Relaxed structures from a DFT study of Al on Si's site next to C on O's site in SiO2 (P3221)

They can include metastable forms, forms that only their symmetry keeps from distorting, and reference structures, such as a clean host or a free molecule. Many lattices were held, and may come from another functional. Learned potentials proposed many of the starting structures, and made any amorphous part.

A supercell with the defect (1 Al, 1 C, 95 O and 47 Si atoms, charge +3), relaxed in r2SCAN:
144
Lattice="-12.2981 4.2602 0 -2.4596 -12.7805 0 7.3788 4.2602 10.8321" pbc="T T T"
Si -10.994 -2.005 0.007
Si -1.241 -2.094 0.062
O -2.152 -6.17 0.414
O -4.563 -10.247 0.593
O -11.981 -6.027 0.598
O -7.062 -6.031 0.587
O -4.636 -1.923 0.611
O -7.009 2.541 0.644
O -9.547 -1.727 0.672
O -12.064 2.365 0.728
O -9.517 -6.809 1.109
O -4.595 -6.813 1.098
O -4.554 1.792 1.125
O -2.128 -11.065 1.156
O -11.987 -2.536 1.17
O -7.082 -2.513 1.175
O -9.474 1.831 1.15
O -2.149 -2.59 1.392
Si -10.794 2.524 1.61
Si -10.972 -6.555 1.738
Si -1.205 -6.564 1.67
Si -6.044 -6.514 1.737
Si -3.593 -10.764 1.78
Si -8.538 -2.249 1.817
Si -5.994 2.024 1.807
Si -3.709 -2.113 1.861
O -11.543 -7.941 2.383
O -1.7 -7.891 2.43
O -6.527 0.623 2.426
O -1.68 0.631 2.421
O -6.571 -7.825 2.499
O -9.064 -3.627 2.467
O -1.254 -5.296 2.673
O -3.845 -3.57 2.706
O -5.906 -5.282 2.797
O -10.898 -5.477 2.941
Al -1.996 -3.815 2.893
O -3.641 -0.96 2.938
O -3.531 -9.675 2.967
O -8.451 -1.112 2.975
O 1.356 -1.053 3.005
O -5.946 3.135 2.974
Si -7.533 -8.458 3.634
Si -2.632 -8.499 3.599
Si -9.987 -4.327 3.576
Si -7.481 0.036 3.591
Si -2.652 0.162 3.623
Si -5.083 -4.257 3.678
O 1.221 -4.006 3.739
Si -9.939 4.37 3.673
O -1.323 -2.919 4.133
O -3.603 -7.364 4.222
O -8.528 -7.327 4.221
O -11 -3.198 4.219
O -5.968 -3.025 4.167
O -8.427 1.205 4.183
O -3.587 1.334 4.184
O 1.419 1.25 4.263
C 1.197 -4.863 4.464
O -1.693 -9.053 4.796
O -9.098 -4.854 4.814
O -4.201 -4.909 4.842
O -6.622 -0.591 4.811
O -1.788 -0.461 4.833
O -9.035 3.684 4.796
O -4.18 3.773 4.865
Si -8.571 -6.258 5.432
Si -6.049 -1.97 5.414
Si -1.245 -1.894 5.369
Si -8.526 2.271 5.404
Si -3.638 2.365 5.438
Si 1.297 2.355 5.45
Si 1.382 -6.542 5.507
Si -3.693 -6.331 5.453
O 0.278 -1.776 5.902
O -4.585 -1.747 6.032
O -7.102 -6.015 6.057
O -2.24 -6.036 6.082
O -9.489 -2.012 6.115
O -7.1 2.492 6.097
O -2.168 2.553 6.068
O 2.757 2.602 6.095
O 0.219 -6.651 6.54
O 2.693 -2.564 6.463
O -4.683 -6.848 6.609
O -7.002 -2.613 6.554
O -2.139 -2.44 6.601
O -4.621 1.775 6.576
O 0.293 1.796 6.58
O -7.102 6.013 6.601
Si 1.236 -2.284 7.11
Si -6.136 -6.541 7.245
Si -1.244 -6.515 7.247
Si -3.606 -2.235 7.231
Si -6.08 1.956 7.232
Si -1.177 2.001 7.219
Si 3.733 1.994 7.234
Si -8.419 -2.441 7.288
O 0.691 -3.691 7.705
O -1.661 -7.948 7.842
O -4.124 -3.643 7.841
O -6.591 0.543 7.823
O -1.692 0.603 7.832
O 3.164 0.604 7.809
O -4.263 4.905 7.926
O -8.919 -3.815 7.974
O 1.309 -1.191 8.294
O 3.885 -5.531 8.377
O -6.012 -5.41 8.399
O -1.143 -5.428 8.425
O -3.586 -1.134 8.409
O -6.038 3.039 8.436
O -1.104 3.095 8.416
O 3.828 3.069 8.447
Si -0.165 -4.253 8.967
Si -5.074 -4.241 8.993
Si -7.541 -0.055 8.984
Si 2.24 -0.057 8.959
Si -2.622 0.011 9.016
Si -0.133 4.221 9.017
Si 2.309 -8.578 9.087
Si -5.136 4.199 9.076
O 3.721 -3.199 9.518
O 1.426 -7.353 9.627
O -6.024 -3.111 9.644
O -1.077 -3.086 9.593
O 1.299 1.071 9.636
O -3.534 1.185 9.642
O -1.026 5.411 9.661
O -6.128 5.292 9.789
O 0.818 -4.846 10.11
O 3.188 -0.681 10.114
O -4.169 -4.864 10.207
O -6.631 -0.601 10.208
O -1.691 -0.598 10.193
O 0.814 3.609 10.179
O -4.171 3.66 10.254
O 5.557 3.55 10.372
Si 3.721 -2.094 10.692
Si 1.353 -6.211 10.782
Si -6.074 -1.985 10.813
Si -1.147 -1.996 10.782
Si 1.246 2.187 10.786
Si -1.038 6.563 10.769
